Relaxed crystal structures

VMo2B2 (P4/mbm), relaxed in r2SCAN:
{"group": "P4/mbm", "cell": {"a": 5.878, "c": 3.122}, "sites": [["V", "2a", 0, 0, 0], ["Mo", "4h", 0.1783, 0.6783, 0.5], ["B", "4g", 0.3873, 0.8873, 0]]}

V2MoB2 (P4/mbm), relaxed in r2SCAN:
{"group": "P4/mbm", "cell": {"a": 5.833, "c": 3.043}, "sites": [["Mo", "2a", 0, 0, 0], ["V", "4h", 0.1765, 0.6765, 0.5], ["B", "4g", 0.3904, 0.8904, 0]]}

Ti2MoSi2 (P4/mbm), relaxed in r2SCAN:
{"group": "P4/mbm", "cell": {"a": 6.514, "c": 3.474}, "sites": [["Mo", "2a", 0, 0, 0], ["Ti", "4h", 0.1722, 0.6722, 0.5], ["Si", "4g", 0.3716, 0.8716, 0]]}
